Relaxed structures from a DFT study of these cases:
- a 2-atom Ru cluster on α-cristobalite SiO2(101) with 4.9 Si-CH3 per nm²
- a single Ru adatom on α-cristobalite SiO2(101) with 4.9 Si-CH3 per nm²
- a 3-atom Ru cluster on α-cristobalite SiO2(101) with 4.9 Si-CH3 per nm²
- a 4-atom Ru cluster on α-cristobalite SiO2(101) with 4.9 Si-CH3 per nm²
- a 5-atom Ru cluster on α-cristobalite SiO2(101) with 4.9 Si-CH3 per nm²
- a 6-atom Ru cluster on α-cristobalite SiO2(101) with 4.9 Si-CH3 per nm²

They can include metastable forms and reference structures, such as a clean host or a free molecule. Learned potentials proposed many of the starting structures, and made any amorphous part.

A slab (C8H32O56Ru2Si32, net moment 4 μB), relaxed in r2SCAN+rVV10 with the first 40 atoms held:
130
Lattice="12.8567 0 0 -2.0524 12.6918 0 0 0 27.8" pbc="T T F"
H 7.08 2.814 2
H 3.353 5.987 2
H -0.375 9.16 2
H 8.755 12.333 2
H 1.73 0.184 2.474
H 10.859 3.357 2.474
H 7.132 6.53 2.474
H 3.405 9.703 2.474
O 5.86 1.102 3.332
O 2.133 4.275 3.332
O 11.262 7.448 3.332
O 7.535 10.621 3.332
Si 6.589 2.542 3.355
Si 2.862 5.715 3.355
Si -0.866 8.888 3.355
Si 8.264 12.061 3.355
Si 2.254 0.294 3.843
O 9.266 0.518 3.774
Si 11.383 3.467 3.843
O 5.539 3.691 3.774
Si 7.656 6.64 3.843
O 1.812 6.864 3.774
Si 3.929 9.813 3.843
O 10.942 10.037 3.774
O 0 2.816 3.898
O 9.129 5.989 3.898
O 5.402 9.162 3.898
O 1.675 12.335 3.898
Si 5.232 0.017 4.345
O 2.383 1.84 4.29
Si 1.505 3.19 4.345
O 11.512 5.013 4.29
Si 10.634 6.363 4.345
O 7.785 8.186 4.29
Si 6.907 9.536 4.345
O 4.058 11.359 4.29
O 7.806 2.577 4.414
O 4.078 5.75 4.414
O 0.351 8.923 4.414
O 9.48 12.096 4.414
Si 9.103 1.72 4.845
Si 5.375 4.893 4.842
Si 1.648 8.066 4.844
Si 10.778 11.238 4.841
O 10.41 2.67 4.869
O 6.68 5.846 4.866
O 2.954 9.019 4.866
O -0.773 12.191 4.867
O 5.269 0.637 5.839
O 1.554 3.812 5.84
O 10.674 6.995 5.836
O 6.969 10.142 5.841
O 8.896 1.134 6.34
O 5.163 4.286 6.318
O 1.435 7.473 6.326
O 10.559 10.639 6.32
Si 4.749 0.395 7.346
Si 1.017 3.55 7.34
O 9.387 5.296 7.337
Si 10.141 6.725 7.336
Si 6.436 9.908 7.343
O 0.263 2.122 7.355
O 5.638 8.511 7.417
O 1.966 11.652 7.42
O 5.433 11.124 7.704
Si 9.564 1.313 7.797
O 3.723 1.563 7.768
O 7.276 3.776 7.824
Si 5.816 4.466 7.784
O -0.018 4.715 7.758
O 3.55 6.946 7.821
Si 2.086 7.626 7.796
O 9.108 7.888 7.776
O -0.161 10.125 7.791
Si -1.63 10.797 7.78
O 11.014 0.62 7.858
O 9.688 2.857 8.248
O 5.984 6.027 8.174
O 2.247 9.18 8.229
O -1.475 12.352 8.2
O 5.991 0.461 8.39
Si 12.522 0.995 8.356
O 2.223 3.581 8.422
Si 8.757 4.197 8.352
O 11.355 6.752 8.407
Si 5.035 7.335 8.359
O 7.646 9.947 8.417
Si 1.313 10.505 8.364
O 4.837 3.747 8.844
O 1.113 6.88 8.845
O 10.268 10.05 8.839
Si 5.217 12.263 8.83
O 8.596 0.553 8.886
Si 3.552 2.755 8.866
Si -0.187 5.904 8.857
Si 8.959 9.089 8.865
C 12.496 1.559 10.108
C 8.668 4.825 10.077
H 7.864 5.56 10.148
C 4.953 7.818 10.138
C 1.18 11.036 10.125
H 0.369 11.761 10.229
H 11.701 2.296 10.263
H 4.096 8.472 10.312
H 0.578 2.025 10.412
H 9.593 5.305 10.401
H 5.847 8.34 10.479
H 4.212 10.765 10.453
H 2.09 11.498 10.507
C 4.988 11.533 10.502
C 3.414 2.109 10.583
C -0.367 5.266 10.572
C 8.784 8.485 10.593
H 2.657 1.332 10.684
H 11.674 4.55 10.674
H 7.961 7.782 10.717
H 12.298 0.723 10.784
H 8.453 4.013 10.78
H 4.822 6.927 10.757
H 0.941 10.178 10.757
H 4.375 1.685 10.885
H 0.555 4.768 10.88
H 9.703 7.981 10.903
H 5.903 11.05 10.854
Ru 9.128 1.137 11.163
H 3.175 2.913 11.282
H -0.549 6.088 11.268
H 8.622 9.326 11.27
H 4.687 12.27 11.252
Ru 9.208 1.751 13.181

A slab (C8H32O56Ru2Si32, net moment 4 μB), relaxed in r2SCAN+rVV10 with the first 40 atoms held:
130
Lattice="12.8567 0 0 -2.0524 12.6918 0 0 0 27.8" pbc="T T F"
H 7.08 2.814 2
H 3.353 5.987 2
H -0.375 9.16 2
H 8.755 12.333 2
H 1.73 0.184 2.474
H 10.859 3.357 2.474
H 7.132 6.53 2.474
H 3.405 9.703 2.474
O 5.86 1.102 3.332
O 2.133 4.275 3.332
O 11.262 7.448 3.332
O 7.535 10.621 3.332
Si 6.589 2.542 3.355
Si 2.862 5.715 3.355
Si -0.866 8.888 3.355
Si 8.264 12.061 3.355
Si 2.254 0.294 3.843
O 9.266 0.518 3.774
Si 11.383 3.467 3.843
O 5.539 3.691 3.774
Si 7.656 6.64 3.843
O 1.812 6.864 3.774
Si 3.929 9.813 3.843
O 10.942 10.037 3.774
O 0 2.816 3.898
O 9.129 5.989 3.898
O 5.402 9.162 3.898
O 1.675 12.335 3.898
Si 5.232 0.017 4.345
O 2.383 1.84 4.29
Si 1.505 3.19 4.345
O 11.512 5.013 4.29
Si 10.634 6.363 4.345
O 7.785 8.186 4.29
Si 6.907 9.536 4.345
O 4.058 11.359 4.29
O 7.806 2.577 4.414
O 4.078 5.75 4.414
O 0.351 8.923 4.414
O 9.48 12.096 4.414
Si 9.103 1.718 4.842
Si 5.375 4.894 4.845
Si 1.648 8.065 4.842
Si 10.777 11.239 4.844
O 10.409 2.672 4.868
O 6.682 5.844 4.87
O 2.953 9.019 4.867
O -0.774 12.192 4.867
O 5.299 0.624 5.841
O 1.543 3.812 5.839
O 10.681 6.982 5.842
O 6.949 10.173 5.835
O 8.883 1.117 6.32
O 5.163 4.306 6.339
O 1.435 7.456 6.317
O 10.563 10.644 6.326
Si 4.77 0.388 7.344
Si 1.028 3.562 7.347
Si 10.151 6.712 7.343
O 5.679 8.455 7.329
Si 6.422 9.89 7.335
O 0.303 2.123 7.414
O 9.404 5.28 7.362
O 1.918 11.683 7.418
O 3.777 1.61 7.71
O 11.027 0.601 7.782
Si 9.556 1.266 7.779
Si 5.836 4.479 7.794
O -0.004 4.723 7.777
O 3.555 6.945 7.818
Si 2.093 7.634 7.781
O 9.11 7.87 7.768
O -0.17 10.114 7.812
Si -1.637 10.791 7.794
O 5.377 11.036 7.79
O 7.284 3.784 7.854
O 9.703 2.818 8.213
O 2.262 9.195 8.175
O -1.477 12.343 8.235
O 5.967 6.022 8.257
Si 5.037 7.364 8.343
O 5.982 0.421 8.417
Si 12.501 0.98 8.359
O 2.267 3.63 8.393
Si 8.793 4.156 8.359
O 11.359 6.75 8.422
O 7.637 9.919 8.405
Si 1.312 10.504 8.355
O 8.607 0.506 8.838
Si 3.548 2.745 8.839
O 1.122 6.909 8.844
O 10.254 10.037 8.844
O 4.861 3.747 8.894
Si -0.168 5.922 8.867
Si 8.95 9.068 8.857
Si 5.237 12.248 8.868
C 12.364 1.518 10.117
C 8.752 4.717 10.11
C 4.938 8.002 10.066
H 4.163 8.772 10.105
C 1.225 10.986 10.134
H 11.565 2.256 10.213
H 8.004 5.504 10.246
H 0.367 11.639 10.306
H 2.551 1.217 10.438
H 9.711 5.117 10.444
H 5.872 8.448 10.41
H 0.423 1.965 10.504
C 3.308 2.002 10.502
H 2.117 11.51 10.477
C -0.308 5.288 10.589
C 8.768 8.438 10.576
C 5.061 11.662 10.603
H 11.809 4.495 10.69
H 7.936 7.742 10.689
H 4.229 10.974 10.742
H 12.107 0.666 10.75
H 8.479 3.893 10.774
H 4.662 7.215 10.779
H 1.094 10.095 10.753
H 4.232 1.545 10.865
H 0.659 4.888 10.905
H 9.68 7.917 10.876
H 5.974 11.149 10.914
Ru 5.315 4.571 11.138
H 2.987 2.732 11.248
H -0.572 6.093 11.278
H 8.614 9.265 11.272
H 4.915 12.515 11.269
Ru 5.471 4.819 13.228

A slab (C8H32O56Ru2Si32, net moment 4 μB), relaxed in r2SCAN+rVV10 with the first 40 atoms held:
130
Lattice="12.8567 0 0 -2.0524 12.6918 0 0 0 27.8" pbc="T T F"
H 7.08 2.814 2
H 3.353 5.987 2
H -0.375 9.16 2
H 8.755 12.333 2
H 1.73 0.184 2.474
H 10.859 3.357 2.474
H 7.132 6.53 2.474
H 3.405 9.703 2.474
O 5.86 1.102 3.332
O 2.133 4.275 3.332
O 11.262 7.448 3.332
O 7.535 10.621 3.332
Si 6.589 2.542 3.355
Si 2.862 5.715 3.355
Si -0.866 8.888 3.355
Si 8.264 12.061 3.355
Si 2.254 0.294 3.843
O 9.266 0.518 3.774
Si 11.383 3.467 3.843
O 5.539 3.691 3.774
Si 7.656 6.64 3.843
O 1.812 6.864 3.774
Si 3.929 9.813 3.843
O 10.942 10.037 3.774
O 0 2.816 3.898
O 9.129 5.989 3.898
O 5.402 9.162 3.898
O 1.675 12.335 3.898
Si 5.232 0.017 4.345
O 2.383 1.84 4.29
Si 1.505 3.19 4.345
O 11.512 5.013 4.29
Si 10.634 6.363 4.345
O 7.785 8.186 4.29
Si 6.907 9.536 4.345
O 4.058 11.359 4.29
O 7.806 2.577 4.414
O 4.078 5.75 4.414
O 0.351 8.923 4.414
O 9.48 12.096 4.414
Si 9.103 1.72 4.839
Si 5.375 4.894 4.842
Si 1.649 8.066 4.839
Si 10.775 11.239 4.845
O 10.406 2.674 4.863
O 6.681 5.847 4.864
O 2.953 9.018 4.864
O -0.773 12.186 4.866
O 5.277 0.632 5.842
O 1.548 3.836 5.829
O 10.706 6.951 5.843
O 6.941 10.162 5.836
O 8.892 1.112 6.313
O 5.162 4.311 6.327
O 1.431 7.469 6.318
O 10.569 10.664 6.349
Si 4.739 0.384 7.343
O 0.257 2.136 7.31
Si 1.01 3.565 7.327
Si 10.173 6.77 7.35
Si 6.433 9.935 7.348
O 5.705 8.5 7.435
O 1.916 11.656 7.37
O 9.339 5.4 7.487
O 9.22 8.036 7.653
O 11.001 0.628 7.831
Si 9.542 1.316 7.776
O 3.711 1.556 7.751
O 7.276 3.793 7.82
Si 5.811 4.469 7.797
O -0.02 4.725 7.778
O 3.574 6.978 7.782
Si 2.1 7.633 7.777
Si -1.636 10.86 7.806
O 5.407 11.105 7.767
O -0.19 10.158 7.894
O 9.715 2.885 8.128
O 5.97 6.021 8.234
O 2.239 9.19 8.195
O -1.499 12.403 8.248
Si 12.482 1.058 8.346
O 5.939 0.407 8.429
O 2.224 3.587 8.397
Si 8.756 4.175 8.376
O 11.391 6.799 8.414
Si 5.044 7.351 8.37
O 7.675 10.009 8.388
Si 1.331 10.522 8.367
O 8.55 0.62 8.839
O 4.837 3.719 8.842
O 1.154 6.878 8.839
Si 8.937 9.102 8.837
Si 3.539 2.743 8.851
Si -0.163 5.928 8.866
O 10.261 10.109 8.927
Si 5.233 12.295 8.866
C 12.418 1.74 10.05
H 11.594 2.453 10.113
C 4.901 7.886 10.129
C 1.311 11.067 10.126
C 8.675 4.551 10.18
H 7.941 7.388 10.193
H 4.073 8.591 10.229
H 0.477 2.257 10.338
H 0.542 11.831 10.282
H 7.799 5.158 10.414
C 8.637 8.203 10.408
H 2.261 11.496 10.448
H 9.555 5.081 10.545
H 5.802 8.373 10.503
C 3.354 2.1 10.565
C -0.347 5.342 10.599
C 5.121 11.65 10.585
H 2.517 1.409 10.669
H 8.588 3.615 10.736
H 11.69 4.639 10.732
H 4.374 10.866 10.702
H 12.233 0.94 10.776
H 4.686 7.028 10.77
H 9.56 7.767 10.798
H 1.083 10.225 10.787
H 4.264 1.575 10.863
H 0.573 4.85 10.923
H 6.094 11.239 10.871
Ru 10.883 10.738 10.995
H 8.221 8.84 11.188
H 3.201 2.923 11.267
H -0.517 6.196 11.259
H 4.887 12.456 11.284
Ru 9.376 11.344 12.352

A slab (C8H32O56Ru2Si32, net moment 2 μB), relaxed in r2SCAN+rVV10 with the first 40 atoms held:
130
Lattice="12.8567 0 0 -2.0524 12.6918 0 0 0 27.8" pbc="T T F"
H 7.08 2.814 2
H 3.353 5.987 2
H -0.375 9.16 2
H 8.755 12.333 2
H 1.73 0.184 2.474
H 10.859 3.357 2.474
H 7.132 6.53 2.474
H 3.405 9.703 2.474
O 5.86 1.102 3.332
O 2.133 4.275 3.332
O 11.262 7.448 3.332
O 7.535 10.621 3.332
Si 6.589 2.542 3.355
Si 2.862 5.715 3.355
Si -0.866 8.888 3.355
Si 8.264 12.061 3.355
Si 2.254 0.294 3.843
O 9.266 0.518 3.774
Si 11.383 3.467 3.843
O 5.539 3.691 3.774
Si 7.656 6.64 3.843
O 1.812 6.864 3.774
Si 3.929 9.813 3.843
O 10.942 10.037 3.774
O 0 2.816 3.898
O 9.129 5.989 3.898
O 5.402 9.162 3.898
O 1.675 12.335 3.898
Si 5.232 0.017 4.345
O 2.383 1.84 4.29
Si 1.505 3.19 4.345
O 11.512 5.013 4.29
Si 10.634 6.363 4.345
O 7.785 8.186 4.29
Si 6.907 9.536 4.345
O 4.058 11.359 4.29
O 7.806 2.577 4.414
O 4.078 5.75 4.414
O 0.351 8.923 4.414
O 9.48 12.096 4.414
Si 9.104 1.719 4.841
Si 5.375 4.895 4.842
Si 1.649 8.066 4.843
Si 10.777 11.239 4.842
O 10.408 2.672 4.865
O 6.682 5.843 4.867
O 2.952 9.021 4.864
O -0.774 12.191 4.865
O 5.293 0.618 5.842
O 1.544 3.804 5.844
O 10.674 6.972 5.844
O 6.948 10.178 5.831
O 8.887 1.125 6.322
O 5.164 4.314 6.337
O 1.447 7.46 6.321
O 10.557 10.647 6.322
Si 4.739 0.376 7.334
Si 0.987 3.547 7.336
Si 10.136 6.721 7.344
O 5.651 8.466 7.298
Si 6.402 9.897 7.323
O 0.223 2.128 7.362
O 9.369 5.3 7.383
O 1.889 11.671 7.399
O 3.734 1.593 7.685
O 10.988 0.593 7.839
Si 9.528 1.281 7.794
Si 5.822 4.498 7.796
O -0.018 4.73 7.761
Si 2.083 7.636 7.795
O 9.11 7.897 7.75
O -0.198 10.118 7.829
Si -1.658 10.806 7.795
O 5.367 11.056 7.771
O 7.263 3.788 7.866
O 3.548 6.96 7.854
O 9.684 2.835 8.218
O 5.958 6.038 8.247
O 2.236 9.197 8.19
O -1.495 12.361 8.218
Si 5.038 7.386 8.347
O 5.934 0.406 8.424
Si 12.477 0.992 8.354
O 2.197 3.553 8.421
Si 8.767 4.168 8.375
O 11.344 6.751 8.421
O 7.608 9.918 8.403
Si 1.289 10.506 8.357
O 8.549 0.542 8.838
Si 3.519 2.72 8.823
O 1.098 6.909 8.841
O 10.22 10.069 8.844
O 4.825 3.733 8.859
Si -0.186 5.918 8.863
Si 8.931 9.081 8.85
Si 5.206 12.252 8.862
C 12.411 1.566 10.107
C 8.705 4.716 10.133
C 5.028 8.074 10.053
C 1.205 11.003 10.13
H 11.541 2.21 10.248
H 4.123 8.671 10.193
H 5.887 8.716 10.249
H 7.868 5.402 10.282
H 0.421 11.747 10.279
H 0.434 2.138 10.405
H 9.615 5.227 10.449
C 3.454 1.931 10.493
H 2.142 11.42 10.502
H 4.263 1.202 10.582
H 2.507 1.4 10.611
C -0.342 5.27 10.576
C 8.753 8.43 10.561
C 5.041 11.651 10.592
H 11.74 4.509 10.67
H 7.936 7.715 10.653
H 0.958 10.131 10.741
H 4.259 10.903 10.712
H 12.309 0.715 10.785
H 8.549 3.86 10.793
H 5.011 7.272 10.799
H 0.611 4.826 10.886
H 9.676 7.929 10.862
H 5.982 11.204 10.92
Ru 4.513 4.229 11.088
H -0.568 6.078 11.275
H 8.572 9.244 11.267
H 4.823 12.488 11.261
H 3.493 2.573 11.423
Ru 3.277 5.606 12.197

A slab (C8H32O56Ru2Si32, net moment 4 μB), relaxed in r2SCAN+rVV10 with the first 40 atoms held:
130
Lattice="12.8567 0 0 -2.0524 12.6918 0 0 0 27.8" pbc="T T F"
H 7.08 2.814 2
H 3.353 5.987 2
H -0.375 9.16 2
H 8.755 12.333 2
H 1.73 0.184 2.474
H 10.859 3.357 2.474
H 7.132 6.53 2.474
H 3.405 9.703 2.474
O 5.86 1.102 3.332
O 2.133 4.275 3.332
O 11.262 7.448 3.332
O 7.535 10.621 3.332
Si 6.589 2.542 3.355
Si 2.862 5.715 3.355
Si -0.866 8.888 3.355
Si 8.264 12.061 3.355
Si 2.254 0.294 3.843
O 9.266 0.518 3.774
Si 11.383 3.467 3.843
O 5.539 3.691 3.774
Si 7.656 6.64 3.843
O 1.812 6.864 3.774
Si 3.929 9.813 3.843
O 10.942 10.037 3.774
O 0 2.816 3.898
O 9.129 5.989 3.898
O 5.402 9.162 3.898
O 1.675 12.335 3.898
Si 5.232 0.017 4.345
O 2.383 1.84 4.29
Si 1.505 3.19 4.345
O 11.512 5.013 4.29
Si 10.634 6.363 4.345
O 7.785 8.186 4.29
Si 6.907 9.536 4.345
O 4.058 11.359 4.29
O 7.806 2.577 4.414
O 4.078 5.75 4.414
O 0.351 8.923 4.414
O 9.48 12.096 4.414
Si 9.102 1.721 4.839
Si 5.375 4.891 4.849
Si 1.648 8.066 4.844
Si 10.779 11.239 4.844
O 10.41 2.67 4.866
O 6.679 5.845 4.867
O 2.953 9.019 4.865
O -0.774 12.195 4.865
O 5.293 0.631 5.843
O 1.523 3.814 5.831
O 10.69 7.014 5.827
O 6.942 10.142 5.843
O 8.873 1.13 6.318
O 5.179 4.292 6.342
O 1.441 7.47 6.327
O 10.584 10.65 6.33
Si 4.79 0.351 7.347
O 9.464 5.242 7.269
Si 10.167 6.695 7.32
Si 6.43 9.855 7.345
Si 1.065 3.557 7.352
O 5.702 8.415 7.391
O 2.036 11.6 7.406
O 0.405 2.096 7.487
O 11.065 0.629 7.698
Si 9.582 1.263 7.76
O 3.725 1.485 7.776
O 7.34 3.789 7.815
Si 5.864 4.427 7.8
O 0.001 4.677 7.802
O 3.561 6.928 7.814
Si 2.097 7.607 7.796
O 9.101 7.815 7.791
O -0.135 10.138 7.811
Si -1.618 10.777 7.801
O 5.378 11.01 7.771
O 9.715 2.803 8.233
O 2.258 9.151 8.249
O 2.368 3.686 8.309
Si 8.844 4.172 8.326
O 5.939 5.956 8.291
O -1.493 12.317 8.285
O 6.037 0.443 8.409
Si 12.505 0.969 8.375
O 11.38 6.734 8.392
Si 5.037 7.311 8.379
O 7.663 9.908 8.393
Si 1.349 10.491 8.374
O 8.671 0.442 8.81
Si 3.541 2.705 8.832
O 1.133 6.854 8.846
O 10.286 9.975 8.825
O 4.967 3.536 8.855
Si -0.171 5.892 8.871
Si 8.961 9.039 8.857
Si 5.286 12.213 8.859
C 8.871 4.882 10.024
C 12.225 1.484 10.123
C 4.942 7.885 10.128
C 1.26 11.069 10.123
H 11.459 2.263 10.151
H 7.958 5.455 10.195
H 9.721 5.55 10.168
H 0.412 11.746 10.247
Ru 6.169 2.148 10.344
H 4.067 8.524 10.263
H 2.255 1.42 10.42
H 5.82 8.457 10.431
H 2.158 11.601 10.441
C 3.124 2.078 10.508
H 0.252 1.868 10.63
C -0.349 5.268 10.592
C 8.758 8.465 10.592
C 5.085 11.579 10.571
H 11.847 0.634 10.697
H 11.702 4.542 10.698
H 7.945 7.749 10.71
H 4.269 10.86 10.65
H 8.895 4.096 10.781
H 4.846 7.03 10.801
H 1.112 10.224 10.799
H 0.583 4.786 10.899
H 9.676 7.988 10.942
H 6.01 11.079 10.873
H 3.924 1.493 10.985
H 2.885 2.896 11.19
H 8.558 9.319 11.244
H -0.539 6.089 11.286
H 4.904 12.392 11.284
Ru 6.628 3.01 12.232

A slab (C8H32O56Ru2Si32, net moment 4 μB), relaxed in r2SCAN+rVV10 with the first 40 atoms held:
130
Lattice="12.8567 0 0 -2.0524 12.6918 0 0 0 27.8" pbc="T T F"
H 7.08 2.814 2
H 3.353 5.987 2
H -0.375 9.16 2
H 8.755 12.333 2
H 1.73 0.184 2.474
H 10.859 3.357 2.474
H 7.132 6.53 2.474
H 3.405 9.703 2.474
O 5.86 1.102 3.332
O 2.133 4.275 3.332
O 11.262 7.448 3.332
O 7.535 10.621 3.332
Si 6.589 2.542 3.355
Si 2.862 5.715 3.355
Si -0.866 8.888 3.355
Si 8.264 12.061 3.355
Si 2.254 0.294 3.843
O 9.266 0.518 3.774
Si 11.383 3.467 3.843
O 5.539 3.691 3.774
Si 7.656 6.64 3.843
O 1.812 6.864 3.774
Si 3.929 9.813 3.843
O 10.942 10.037 3.774
O 0 2.816 3.898
O 9.129 5.989 3.898
O 5.402 9.162 3.898
O 1.675 12.335 3.898
Si 5.232 0.017 4.345
O 2.383 1.84 4.29
Si 1.505 3.19 4.345
O 11.512 5.013 4.29
Si 10.634 6.363 4.345
O 7.785 8.186 4.29
Si 6.907 9.536 4.345
O 4.058 11.359 4.29
O 7.806 2.577 4.414
O 4.078 5.75 4.414
O 0.351 8.923 4.414
O 9.48 12.096 4.414
Si 9.103 1.72 4.844
Si 5.375 4.893 4.841
Si 1.648 8.066 4.843
Si 10.778 11.238 4.841
O 10.409 2.67 4.869
O 6.68 5.846 4.866
O 2.954 9.02 4.866
O -0.773 12.191 4.866
O 5.27 0.637 5.839
O 1.554 3.814 5.839
O 10.674 6.993 5.837
O 6.968 10.144 5.841
O 8.896 1.133 6.339
O 5.163 4.287 6.318
O 1.436 7.473 6.326
O 10.559 10.637 6.318
Si 4.748 0.388 7.344
O 0.261 2.117 7.342
Si 1.016 3.545 7.337
O 9.389 5.293 7.34
Si 10.143 6.721 7.337
Si 6.437 9.903 7.343
O 5.641 8.504 7.408
O 1.965 11.645 7.409
O 5.435 11.116 7.717
Si 9.562 1.312 7.796
O 3.721 1.554 7.77
O 7.275 3.774 7.825
Si 5.814 4.463 7.784
O -0.019 4.707 7.762
O 3.551 6.945 7.821
Si 2.085 7.623 7.796
O 9.11 7.882 7.779
O -0.163 10.122 7.793
Si -1.631 10.794 7.779
O 11.011 0.618 7.861
O 9.687 2.855 8.25
O 5.981 6.023 8.181
O 2.245 9.176 8.232
O -1.477 12.349 8.199
O 5.986 0.45 8.393
Si 12.523 0.994 8.351
O 2.22 3.571 8.421
Si 8.756 4.194 8.353
O 11.357 6.747 8.407
Si 5.036 7.335 8.357
O 7.646 9.938 8.418
Si 1.313 10.503 8.36
O 4.836 3.74 8.842
O 1.115 6.873 8.843
O 10.267 10.047 8.838
Si 5.217 12.261 8.836
O 8.589 0.56 8.886
Si 3.551 2.748 8.865
Si -0.185 5.899 8.857
Si 8.961 9.084 8.867
C 12.509 1.568 10.098
C 8.664 4.818 10.08
H 7.86 5.554 10.15
C 4.956 7.834 10.13
C 1.185 11.045 10.118
H 11.733 2.324 10.249
H 0.376 11.771 10.22
H 4.116 8.511 10.293
H 0.602 2.014 10.397
H 9.588 5.297 10.406
H 5.861 8.337 10.471
H 4.211 10.79 10.493
H 2.097 11.509 10.494
C 4.997 11.549 10.517
C 3.416 2.107 10.584
C -0.365 5.267 10.575
C 8.791 8.482 10.596
H 2.669 1.32 10.686
H 11.669 4.56 10.686
H 7.973 7.775 10.723
H 12.29 0.743 10.779
H 8.447 4.007 10.784
H 4.8 6.953 10.758
H 0.948 10.192 10.758
H 4.381 1.697 10.891
H 0.553 4.76 10.881
H 9.713 7.986 10.906
H 5.912 11.062 10.863
Ru 9.136 1.18 11.146
H 3.163 2.911 11.278
H -0.534 6.094 11.268
H 8.624 9.325 11.271
H 4.716 12.3 11.261
Ru 9.414 1.672 13.178

A slab (C8H32O56Ru2Si32, net moment 2 μB), relaxed in r2SCAN+rVV10 with the first 40 atoms held:
130
Lattice="12.8567 0 0 -2.0524 12.6918 0 0 0 27.8" pbc="T T F"
H 7.08 2.814 2
H 3.353 5.987 2
H -0.375 9.16 2
H 8.755 12.333 2
H 1.73 0.184 2.474
H 10.859 3.357 2.474
H 7.132 6.53 2.474
H 3.405 9.703 2.474
O 5.86 1.102 3.332
O 2.133 4.275 3.332
O 11.262 7.448 3.332
O 7.535 10.621 3.332
Si 6.589 2.542 3.355
Si 2.862 5.715 3.355
Si -0.866 8.888 3.355
Si 8.264 12.061 3.355
Si 2.254 0.294 3.843
O 9.266 0.518 3.774
Si 11.383 3.467 3.843
O 5.539 3.691 3.774
Si 7.656 6.64 3.843
O 1.812 6.864 3.774
Si 3.929 9.813 3.843
O 10.942 10.037 3.774
O 0 2.816 3.898
O 9.129 5.989 3.898
O 5.402 9.162 3.898
O 1.675 12.335 3.898
Si 5.232 0.017 4.345
O 2.383 1.84 4.29
Si 1.505 3.19 4.345
O 11.512 5.013 4.29
Si 10.634 6.363 4.345
O 7.785 8.186 4.29
Si 6.907 9.536 4.345
O 4.058 11.359 4.29
O 7.806 2.577 4.414
O 4.078 5.75 4.414
O 0.351 8.923 4.414
O 9.48 12.096 4.414
Si 9.103 1.724 4.829
Si 5.374 4.892 4.844
Si 1.651 8.068 4.836
Si 10.778 11.237 4.843
O 10.41 2.672 4.869
O 6.681 5.843 4.865
O 2.953 9.023 4.863
O -0.777 12.194 4.866
O 5.288 0.643 5.837
O 10.707 6.966 5.847
O 6.962 10.158 5.839
O 1.491 3.792 5.853
O 8.884 1.114 6.307
O 5.156 4.287 6.322
O 1.458 7.456 6.307
O 10.577 10.621 6.319
Si 4.793 0.347 7.345
Si 6.478 9.85 7.349
Si 1.064 3.535 7.393
O 9.486 5.229 7.365
Si 10.212 6.673 7.356
O 5.759 8.409 7.364
O 2.001 11.607 7.351
O 0.362 2.083 7.501
O 11.066 0.578 7.725
Si 9.588 1.213 7.742
O 7.331 3.738 7.708
O 3.75 1.484 7.812
Si 5.858 4.409 7.771
O 3.616 6.927 7.759
Si 2.15 7.605 7.756
O 9.147 7.809 7.781
O -0.116 10.081 7.764
Si -1.591 10.733 7.775
O 5.433 10.989 7.814
O 0.017 4.646 7.917
O 9.74 2.776 8.224
O 6.014 5.953 8.227
O 2.312 9.158 8.188
O -1.453 12.281 8.228
Si 8.772 4.147 8.33
Si 5.094 7.29 8.332
Si 1.366 10.471 8.317
O 6.033 0.377 8.389
Si 12.528 0.909 8.367
O 2.357 3.62 8.356
O 11.415 6.72 8.435
O 7.715 9.898 8.392
O 8.658 0.47 8.826
O 4.955 3.621 8.849
O 1.191 6.866 8.803
O 10.327 9.96 8.834
Si 3.607 2.716 8.864
Si -0.116 5.91 8.943
Si 9.004 9.018 8.856
Si 5.277 12.214 8.869
C 8.818 4.461 10.124
C 4.976 7.869 10.078
C 1.258 11.039 10.068
C 12.336 1.34 10.164
H 4.181 8.612 10.164
H 0.489 11.808 10.161
H -0.204 2.364 10.404
Ru 10.287 2.998 10.433
H 9.151 5.474 10.38
H 5.901 8.326 10.434
H 2.196 11.464 10.427
H 11.294 1.164 10.538
C 3.319 2.132 10.584
H 8.032 7.611 10.63
C 8.803 8.38 10.571
C 5.113 11.642 10.608
H 2.415 1.526 10.65
H 7.879 4.274 10.653
C -0.136 5.523 10.733
H 4.731 7.036 10.741
H 0.987 10.209 10.724
H 4.306 10.921 10.739
H 0.066 0.682 10.811
H 4.158 1.53 10.938
H 9.745 7.936 10.904
H 6.043 11.162 10.922
H 0.875 5.164 10.968
H -0.236 6.506 11.238
H 3.201 2.98 11.262
H 8.547 9.179 11.269
H 4.934 12.488 11.275
Ru 11.314 4.455 11.715
H 9.79 2.73 11.924
H -0.44 3.577 12.424
